Relaxed structures: Cmcm ZrSi2(001) on Pnma SnS(100)

4 cells of ZrSi2(001) on 6 of SnS(100), with [310] along [001]; the film is strained by +1.3% and −4.7% in the plane and +0.9% along its normal. The learned potential PET-MAD placed the film on the substrate, for up to three pairs of terminations. DFT then relaxed up to 6 Å on each side of the interface, with the rest of the substrate held and the rest of the film rigid, and the same atoms of each slab alone.

The interface (48 S, 56 Si, 48 Sn and 28 Zr atoms), relaxed in r2SCAN+rVV10:
180
Lattice="0 8.8518 0 -11.8867 0 0 0 0 48" pbc="T T F"
Sn -8.92 3.968 7.278
Sn -4.958 3.968 7.278
Sn -0.996 3.968 7.278
Sn -8.92 8.394 7.278
Sn -4.958 8.394 7.278
Sn -0.996 8.394 7.278
S -10.901 2.235 7.642
S -6.939 2.235 7.642
S -2.977 2.235 7.642
S -10.901 6.661 7.642
S -6.939 6.661 7.642
S -2.977 6.661 7.642
S -8.922 0.009 9.842
S -4.96 0.009 9.842
S -0.997 0.009 9.842
S -8.922 4.435 9.842
S -4.96 4.435 9.842
S -0.997 4.435 9.842
Sn -10.906 1.739 10.191
Sn -6.944 1.739 10.191
Sn -2.982 1.739 10.191
Sn -10.906 6.165 10.191
Sn -6.944 6.165 10.191
Sn -2.982 6.165 10.191
Sn -8.915 2.769 12.889
Sn -4.953 2.769 12.889
Sn -0.991 2.769 12.889
Sn -8.915 7.195 12.889
Sn -4.953 7.195 12.889
Sn -0.991 7.195 12.889
S -10.896 0.069 13.235
S -6.934 0.069 13.235
S -2.972 0.069 13.235
S -10.896 4.495 13.235
S -6.934 4.495 13.235
S -2.972 4.495 13.235
S -8.915 2.282 15.479
S -4.953 2.282 15.479
S -0.991 2.282 15.479
S -8.915 6.708 15.479
S -4.953 6.708 15.479
S -0.991 6.708 15.479
Sn -10.896 0.557 15.825
Sn -6.934 0.557 15.825
Sn -2.972 0.557 15.825
Sn -10.896 4.982 15.825
Sn -6.934 4.982 15.825
Sn -2.972 4.982 15.825
Sn -8.915 3.869 18.471
Sn -4.953 3.869 18.471
Sn -0.991 3.869 18.471
Sn -8.915 8.295 18.471
Sn -4.953 8.295 18.471
Sn -0.991 8.295 18.471
S -10.896 2.144 18.817
S -6.934 2.144 18.817
S -2.972 2.144 18.817
S -10.896 6.569 18.817
S -6.934 6.569 18.817
S -2.972 6.569 18.817
S -8.915 4.356 21.061
S -4.953 4.356 21.061
S -0.991 4.356 21.061
S -8.915 8.782 21.061
S -4.953 8.782 21.061
S -0.991 8.782 21.061
Sn -10.896 1.656 21.407
Sn -6.934 1.656 21.407
Sn -2.972 1.656 21.407
Sn -10.896 6.082 21.407
Sn -6.934 6.082 21.407
Sn -2.972 6.082 21.407
Sn -8.897 2.8 23.859
Sn -0.926 2.892 23.95
Sn -4.931 7.284 23.954
Sn -1.15 7.32 23.998
S -6.914 4.457 24.175
S -10.802 4.591 24.235
Sn -8.995 7.378 24.167
S -11.045 0.187 24.412
S -6.923 0.161 24.368
Sn -4.985 2.72 24.392
S -2.996 4.529 24.392
S -3.004 0.077 24.485
S -8.841 2.347 26.419
S -5.21 6.69 26.544
S -0.773 2.672 26.595
Sn -7.063 4.852 26.823
Sn -10.786 0.797 26.895
Sn -10.73 4.555 26.929
Sn -2.647 4.641 26.923
S -0.84 6.384 26.865
S -8.97 7.331 26.892
Sn -6.793 8.696 26.982
S -5.341 2.908 27.188
Sn -2.939 8.695 27.975
Zr -6.949 1.771 29.419
Zr -4.102 3.929 29.434
Si -0.764 0.135 29.523
Si -9.729 2.263 29.527
Zr -1.021 6.216 29.548
Si -3.882 6.645 29.517
Zr -9.946 8.35 29.505
Si -6.913 4.592 29.569
Si -1.232 3.461 29.689
Si -10.187 5.61 29.744
Si -4.239 1.241 29.836
Si -7.193 7.859 29.801
Si -5.689 0.128 31.419
Si -8.87 1.133 31.405
Zr -11.758 1.812 31.436
Si -2.684 2.364 31.383
Si -5.958 3.394 31.387
Zr -8.806 3.992 31.447
Si -11.633 4.559 31.42
Si -2.903 5.561 31.398
Zr -5.815 6.228 31.447
Si -8.651 6.757 31.432
Si -11.841 7.797 31.419
Zr -2.831 8.432 31.468
Si -0.931 0.152 33.291
Si -4.197 1.207 33.324
Zr -6.977 1.729 33.295
Si -9.845 2.341 33.29
Si -1.228 3.421 33.314
Zr -4.016 3.943 33.281
Si -6.883 4.568 33.292
Si -10.158 5.628 33.306
Zr -1.033 6.163 33.321
Si -3.897 6.775 33.289
Si -7.181 7.836 33.327
Zr -9.951 8.367 33.312
Si -5.645 0.121 35.155
Si -8.891 1.173 35.156
Zr -11.788 1.811 35.156
Si -2.674 2.334 35.155
Si -5.92 3.386 35.156
Zr -8.816 4.024 35.156
Si -11.589 4.547 35.155
Si -2.948 5.599 35.156
Zr -5.845 6.237 35.156
Si -8.617 6.76 35.155
Si -11.863 7.812 35.156
Zr -2.873 8.45 35.156
Si -0.951 0.156 37.005
Si -4.192 1.193 36.965
Zr -6.964 1.718 36.978
Si -9.866 2.369 37.005
Si -1.22 3.406 36.965
Zr -3.993 3.931 36.978
Si -6.894 4.582 37.005
Si -10.136 5.619 36.965
Zr -1.021 6.144 36.978
Si -3.922 6.794 37.005
Si -7.164 7.832 36.965
Zr -9.936 8.357 36.978
Si -5.658 0.131 38.883
Si -8.891 1.184 38.855
Zr -11.772 1.808 38.872
Si -2.687 2.344 38.883
Si -5.919 3.397 38.855
Zr -8.801 4.021 38.872
Si -11.602 4.557 38.883
Si -2.947 5.61 38.855
Zr -5.829 6.234 38.872
Si -8.63 6.77 38.883
Si -11.862 7.823 38.855
Zr -2.857 8.447 38.872
Si -4.229 1.237 40.551
Zr -6.972 1.753 40.65
Si -1.258 3.45 40.551
Zr -4.001 3.966 40.65
Si -10.173 5.663 40.551
Zr -1.029 6.179 40.65
Si -7.201 7.876 40.551
Zr -9.944 8.392 40.65
Si -0.792 0.037 40.813
Si -9.707 2.25 40.813
Si -6.735 4.463 40.813
Si -3.763 6.676 40.813

The strained slab of Cmcm ZrSi2(001) alone (56 Si and 28 Zr atoms), relaxed in r2SCAN+rVV10:
84
Lattice="0 8.8518 0 -11.8867 0 0 0 0 25.6" pbc="T T F"
Si -0.84 0.052 7.154
Si -9.755 2.265 7.154
Si -6.783 4.478 7.154
Si -3.811 6.691 7.155
Zr -7.01 1.759 7.285
Zr -4.038 3.972 7.285
Zr -1.066 6.185 7.285
Zr -9.981 8.398 7.285
Si -4.265 1.236 7.362
Si -1.294 3.45 7.362
Si -10.209 5.662 7.363
Si -7.237 7.875 7.362
Si -5.695 0.131 9.041
Si -2.723 2.344 9.041
Si -11.638 4.557 9.041
Si -8.667 6.77 9.041
Si -8.908 1.181 9.086
Zr -11.779 1.804 9.066
Si -5.936 3.394 9.086
Zr -8.807 4.017 9.066
Si -2.965 5.607 9.086
Zr -5.836 6.23 9.066
Si -11.88 7.82 9.086
Zr -2.864 8.443 9.066
Si -0.966 0.172 10.937
Si -4.216 1.204 10.948
Si -9.881 2.385 10.937
Si -1.245 3.417 10.948
Si -6.909 4.598 10.937
Si -10.16 5.63 10.948
Si -3.938 6.811 10.937
Si -7.188 7.843 10.948
Zr -6.996 1.739 10.954
Zr -4.024 3.952 10.954
Zr -1.053 6.165 10.954
Zr -9.968 8.378 10.954
Si -5.661 0.131 12.799
Si -8.907 1.183 12.8
Zr -11.803 1.821 12.8
Si -2.689 2.344 12.799
Si -5.935 3.396 12.8
Zr -8.832 4.034 12.8
Si -11.604 4.557 12.799
Si -2.963 5.609 12.8
Zr -5.86 6.247 12.8
Si -8.632 6.77 12.799
Si -11.878 7.822 12.8
Zr -2.888 8.46 12.8
Si -0.966 0.165 14.649
Si -4.207 1.203 14.609
Zr -6.979 1.728 14.622
Si -9.881 2.378 14.649
Si -1.236 3.416 14.609
Zr -4.008 3.941 14.622
Si -6.909 4.591 14.649
Si -10.151 5.629 14.609
Zr -1.036 6.154 14.622
Si -3.938 6.804 14.649
Si -7.179 7.842 14.609
Zr -9.951 8.367 14.622
Si -5.674 0.141 16.527
Si -8.906 1.194 16.499
Zr -11.787 1.817 16.516
Si -2.702 2.354 16.527
Si -5.934 3.406 16.499
Zr -8.816 4.03 16.516
Si -11.617 4.567 16.527
Si -2.963 5.62 16.499
Zr -5.844 6.243 16.516
Si -8.645 6.779 16.527
Si -11.878 7.832 16.499
Zr -2.873 8.456 16.516
Si -4.245 1.247 18.195
Si -1.273 3.46 18.195
Si -10.188 5.673 18.195
Si -7.216 7.886 18.195
Zr -6.987 1.763 18.294
Zr -4.016 3.976 18.294
Zr -1.044 6.189 18.294
Zr -9.959 8.402 18.294
Si -0.807 0.047 18.457
Si -9.722 2.26 18.457
Si -6.75 4.473 18.457
Si -3.779 6.686 18.457
